Relaxed surfaces of Fe2ZrSi (Fm-3m)

Miller indices refer to the conventional cell with roughly a = 5.9 Å. A slab's termination, or an adsorbate's site, needn't be the most stable one. Unless it was free, the lattice is the bulk crystal's, which may come from another functional.

A (110) slab (14 Fe, 7 Si and 7 Zr atoms), relaxed in r2SCAN:
28
Lattice="4.1655 0 0 0 5.8909 0 0 0 27.4965" pbc="T T F"
Zr 0 0 7.314
Fe 2.083 1.599 7.62
Si 0 2.945 7.582
Fe 2.083 4.292 7.62
Si 2.083 0 9.481
Fe 0 1.417 9.527
Fe 0 4.474 9.527
Zr 2.083 2.945 9.644
Zr 0 0 11.641
Fe 2.083 1.462 11.684
Si 0 2.945 11.69
Fe 2.083 4.429 11.684
Si 2.083 0 13.748
Fe 0 1.467 13.748
Zr 2.083 2.945 13.748
Fe 0 4.424 13.748
Fe 2.083 1.462 15.813
Si 0 2.945 15.806
Fe 2.083 4.429 15.813
Zr 0 0 15.855
Zr 2.083 2.945 17.853
Si 2.083 0 18.016
Fe 0 1.417 17.969
Fe 0 4.474 17.969
Fe 2.083 1.599 19.877
Si 0 2.945 19.914
Fe 2.083 4.292 19.877
Zr 0 0 20.182

A (111) slab (10 Fe, 5 Si and 5 Zr atoms), relaxed in r2SCAN with the first 10 atoms held:
20
Lattice="4.1655 0 0 -2.0827 3.6074 0 0 0 31.1552" pbc="T T F"
Fe 2.083 1.202 11.751
Si 0 0 12.602
Fe 0 2.405 13.452
Zr 2.083 1.202 14.302
Fe 0 0 15.152
Si 0 2.405 16.003
Fe 2.083 1.202 16.853
Zr 0 0 17.703
Fe 0 2.405 18.554
Si 2.083 1.202 19.404
Zr 0 0 7.501
Fe 0 2.405 8.462
Si 2.083 1.202 9.142
Fe 0 0 9.981
Zr 0 2.405 10.905
Fe 0 0 20.201
Zr 0 2.405 21.217
Si 0 0 22.84
Fe 2.083 1.202 23.095
Fe 0 2.405 23.589

A (100) slab (20 Fe, 10 Si and 10 Zr atoms), relaxed in r2SCAN with the first 16 atoms held:
40
Lattice="4.1655 0 0 0 8.331 0 0 0 28.2545" pbc="T T F"
Fe 2.083 0 11.918
Fe 0 2.083 11.918
Fe 2.083 4.165 11.918
Fe 0 6.248 11.918
Zr 0 0 13.391
Si 2.083 2.083 13.391
Zr 0 4.165 13.391
Si 2.083 6.248 13.391
Fe 2.083 0 14.864
Fe 0 2.083 14.864
Fe 2.083 4.165 14.864
Fe 0 6.248 14.864
Si 0 0 16.336
Zr 2.083 2.083 16.336
Si 0 4.165 16.336
Zr 2.083 6.248 16.336
Zr 0 0 7.319
Zr 0 4.166 7.319
Si 2.083 2.083 7.606
Si 2.083 6.248 7.606
Fe 2.083 0 8.925
Fe 0 2.083 8.924
Fe 2.083 4.165 8.924
Fe 0 6.248 8.925
Si 0 0.001 10.419
Si 0 4.165 10.419
Zr 2.083 2.083 10.461
Zr 2.083 6.248 10.461
Fe 0 2.114 17.765
Fe 2.083 8.327 17.816
Fe 2.083 4.149 17.859
Fe 0 6.246 17.873
Si 2.083 2.036 19.11
Si 2.083 6.287 19.107
Zr 0 0.192 19.425
Zr 0 4.105 19.574
Fe 2.083 8.02 20.638
Fe 0 6.424 20.673
Fe 2.083 3.54 20.779
Fe 2.083 5.664 21.223

A (311) slab (28 Fe, 14 Si and 14 Zr atoms), relaxed in r2SCAN:
56
Lattice="7.2148 0 0 2.4049 7.9763 0 0 0 27.4332" pbc="T T F"
Zr 0.141 0.11 7.556
Fe 4.765 0.761 8.203
Fe 8.396 4.305 8.394
Si 3.425 5.497 8.54
Si 2.517 1.475 8.554
Fe 8.45 6.417 8.837
Fe 7.45 2.226 8.905
Zr 4.946 3.025 8.958
Zr 5.927 6.789 8.985
Fe 3.586 7.642 9.731
Fe 2.536 3.516 9.781
Si 6.001 0.45 10.159
Si 7.144 4.373 10.277
Fe 3.68 1.074 10.589
Fe 4.792 5.079 10.586
Zr 1.245 1.79 11.121
Zr 2.366 5.8 11.065
Fe 6.001 2.567 11.417
Fe 7.166 6.544 11.395
Si 3.66 3.246 11.909
Si 4.843 7.236 11.895
Fe 8.41 3.986 12.396
Fe 2.404 7.974 12.401
Zr 4.813 0.722 12.813
Zr 5.998 4.732 12.834
Fe 2.419 1.443 13.315
Fe 3.594 5.434 13.28
Si 7.215 2.175 13.717
Si 8.417 6.164 13.717
Fe 4.796 2.908 14.118
Fe 6.026 6.893 14.153
Zr 2.402 3.628 14.621
Zr 3.622 7.595 14.599
Fe 6.02 0.364 15.037
Fe 7.216 4.353 15.032
Si 3.555 1.104 15.525
Si 4.777 5.091 15.538
Fe 1.214 1.784 16.017
Fe 2.454 5.783 16.038
Zr 5.97 2.56 16.312
Zr 7.254 6.527 16.368
Fe 3.535 3.277 16.844
Fe 4.828 7.248 16.847
Si 2.476 7.954 17.156
Si 1.214 3.9 17.274
Fe 4.679 0.835 17.652
Fe 6.034 4.685 17.702
Zr 3.693 5.538 18.448
Zr 2.269 1.326 18.475
Fe 6.98 2.124 18.528
Fe 8.385 5.91 18.596
Si 4.697 2.875 18.879
Si 6.195 6.83 18.893
Fe 6.033 0.045 19.04
Fe 2.45 3.59 19.23
Zr 7.074 4.24 19.877

A (331) slab (32 Fe, 16 Si and 16 Zr atoms), relaxed in r2SCAN:
64
Lattice="8.331 0 0 2.0827 9.0785 0 0 0 25.8117" pbc="T T F"
Zr 0.003 0.01 7.521
Fe 4.221 7.664 8.066
Fe 8.281 7.66 8.06
Si 6.244 6.199 8.244
Si 2.085 6.331 8.37
Zr 2.082 3.442 8.639
Zr 6.246 3.386 8.623
Fe 4.158 5.066 8.659
Fe 8.336 5.064 8.658
Fe 6.25 8.668 8.684
Fe 4.146 1.843 9.162
Fe 8.345 1.914 9.206
Si 2.004 0.603 9.418
Si 6.335 0.583 9.43
Fe 2.086 8.192 9.863
Zr 4.358 6.873 10.316
Zr 8.127 6.87 10.309
Fe 6.24 5.141 10.549
Fe 2.085 5.33 10.543
Si 4.157 3.842 10.78
Si 8.346 3.894 10.79
Fe 6.205 2.403 11.086
Fe 2.119 2.456 11.089
Zr 4.179 0.776 11.356
Zr 8.318 1.016 11.544
Fe 4.113 8.627 12.012
Fe 8.394 8.632 11.95
Si 2.114 7.169 12.257
Si 6.199 7.089 12.454
Fe 8.318 5.705 12.593
Fe 4.168 5.797 12.673
Zr 2.106 4.344 12.898
Zr 6.225 4.256 12.914
Fe 4.163 2.804 13.139
Fe 8.344 2.896 13.218
Si 2.132 1.512 13.358
Si 6.217 1.431 13.554
Fe 6.3 9.052 13.8
Fe 10.351 9.047 13.862
Zr 8.343 7.585 14.268
Zr 4.152 7.825 14.455
Fe 6.212 6.145 14.723
Fe 2.126 6.197 14.726
Si 8.316 4.706 15.022
Si 4.174 4.759 15.032
Fe 6.246 3.271 15.269
Fe 2.091 3.46 15.262
Zr 3.973 1.728 15.496
Zr 8.535 1.731 15.503
Fe 6.245 0.408 15.949
Si 1.996 8.018 16.381
Si 6.327 7.998 16.394
Fe 8.317 6.686 16.606
Fe 4.185 6.758 16.649
Fe 4.164 9.011 17.128
Fe 4.173 3.535 17.152
Fe 8.326 3.537 17.154
Zr 2.085 5.215 17.189
Zr 6.249 5.159 17.172
Si 6.246 2.27 17.442
Si 2.087 2.402 17.567
Fe 4.11 0.936 17.746
Fe 8.38 0.94 17.751
Zr 8.328 8.59 18.291

A (210) slab (32 Fe, 16 Si and 16 Zr atoms), relaxed in r2SCAN:
64
Lattice="5.8909 0 0 0 13.1724 0 0 0 25.5379" pbc="T T F"
Zr 0 13.136 7.507
Si 2.945 12.944 7.736
Fe 1.526 11.206 8.345
Fe 4.365 11.206 8.345
Fe 1.472 4.56 8.353
Fe 4.419 4.56 8.353
Zr 2.945 2.62 8.561
Zr 0 9.08 8.649
Si 0 2.709 8.908
Si 2.945 9.285 8.895
Fe 1.445 0.663 9.436
Fe 4.446 0.663 9.436
Fe 1.684 7.286 9.496
Fe 4.207 7.286 9.496
Si 2.945 5.214 10.105
Zr 0 5.366 10.05
Si 0 11.792 10.114
Zr 2.945 11.846 10.275
Fe 1.502 3.272 10.73
Fe 4.389 3.272 10.73
Fe 1.414 9.836 10.771
Fe 4.477 9.836 10.771
Zr 0 1.304 11.443
Si 2.945 1.36 11.418
Si 0 7.918 11.374
Zr 2.945 7.91 11.507
Fe 1.464 5.917 12.078
Fe 4.427 5.917 12.078
Fe 1.452 12.513 12.163
Fe 4.439 12.513 12.163
Si 0 3.971 12.674
Zr 2.945 3.969 12.747
Zr 0 10.521 12.79
Si 2.945 10.518 12.864
Fe 1.493 1.977 13.375
Fe 4.398 1.977 13.375
Fe 1.482 8.572 13.46
Fe 4.409 8.572 13.46
Zr 0 6.58 14.031
Zr 2.945 0.013 14.094
Si 0 13.129 14.119
Si 2.945 6.571 14.164
Fe 1.532 4.653 14.767
Fe 4.359 4.653 14.767
Fe 1.444 11.218 14.808
Fe 4.447 11.218 14.808
Zr 0 2.643 15.263
Si 2.945 2.698 15.424
Si 0 9.275 15.433
Zr 2.945 9.124 15.488
Fe 1.261 7.204 16.042
Fe 4.629 7.204 16.042
Fe 1.5 0.655 16.101
Fe 4.391 0.655 16.101
Si 0 5.205 16.643
Si 2.945 11.78 16.63
Zr 2.945 5.41 16.889
Zr 0 11.87 16.977
Fe 1.42 3.284 17.193
Fe 4.471 3.284 17.193
Fe 1.473 9.93 17.185
Fe 4.418 9.93 17.185
Si 0 1.545 17.802
Zr 2.945 1.354 18.031

A (100) slab (40 Fe, 20 Si and 20 Zr atoms), relaxed in r2SCAN:
80
Lattice="4.1655 0 0 0 16.6619 0 0 0 29.7272" pbc="T T F"
Fe 2.083 10.204 6.954
Fe 0 10.586 7.572
Fe 2.083 12.351 7.644
Fe 0 14.473 7.721
Zr 0 0.062 8.699
Zr 0 8.246 8.659
Zr 0 4.176 8.781
Si 2.083 14.64 8.943
Si 2.083 2.13 9.114
Si 2.083 6.228 9.122
Si 2.083 10.368 9.13
Zr 0 12.549 9.051
Fe 2.083 0.048 10.367
Fe 0 2.148 10.399
Fe 2.083 4.177 10.409
Fe 0 6.202 10.413
Fe 2.083 8.288 10.393
Fe 0 10.291 10.393
Fe 0 14.715 10.408
Fe 2.083 12.468 10.504
Si 0 0.033 11.853
Zr 2.083 2.095 11.934
Si 0 4.17 11.896
Si 0 8.295 11.862
Zr 2.083 10.375 11.936
Zr 2.083 14.611 11.883
Zr 2.083 6.241 11.953
Si 0 12.5 11.959
Fe 2.083 0.007 13.377
Fe 0 2.091 13.387
Fe 2.083 4.165 13.408
Fe 0 6.24 13.407
Fe 2.083 8.32 13.41
Fe 0 10.404 13.393
Fe 2.083 12.5 13.372
Fe 0 14.591 13.368
Zr 0 0.006 14.849
Si 2.083 14.589 14.835
Si 2.083 2.083 14.864
Zr 0 4.16 14.879
Si 2.083 6.238 14.892
Zr 0 8.322 14.864
Si 2.083 10.414 14.864
Zr 0 12.506 14.863
Fe 2.083 0.001 16.32
Fe 0 2.075 16.34
Fe 2.083 4.158 16.35
Fe 0 10.424 16.334
Fe 2.083 12.507 16.317
Fe 0 14.587 16.32
Fe 0 6.237 16.359
Fe 2.083 8.327 16.355
Zr 2.083 2.071 17.793
Zr 2.083 6.216 17.844
Si 0 8.328 17.768
Zr 2.083 10.453 17.792
Zr 2.083 14.586 17.775
Si 0 16.657 17.831
Si 0 4.132 17.874
Si 0 12.532 17.865
Fe 2.083 8.359 19.223
Fe 0 2.017 19.328
Fe 0 6.113 19.319
Fe 0 10.537 19.334
Fe 2.083 12.539 19.334
Fe 0 14.625 19.315
Fe 2.083 16.65 19.319
Fe 2.083 4.117 19.361
Si 2.083 2.036 20.613
Si 2.083 10.46 20.597
Si 2.083 14.599 20.605
Zr 0 8.279 20.676
Si 2.083 6.187 20.784
Zr 0 16.652 20.947
Zr 0 4.104 21.029
Zr 0 12.581 21.068
Fe 0 6.354 22.006
Fe 2.083 8.476 22.083
Fe 0 10.242 22.155
Fe 2.083 10.623 22.773
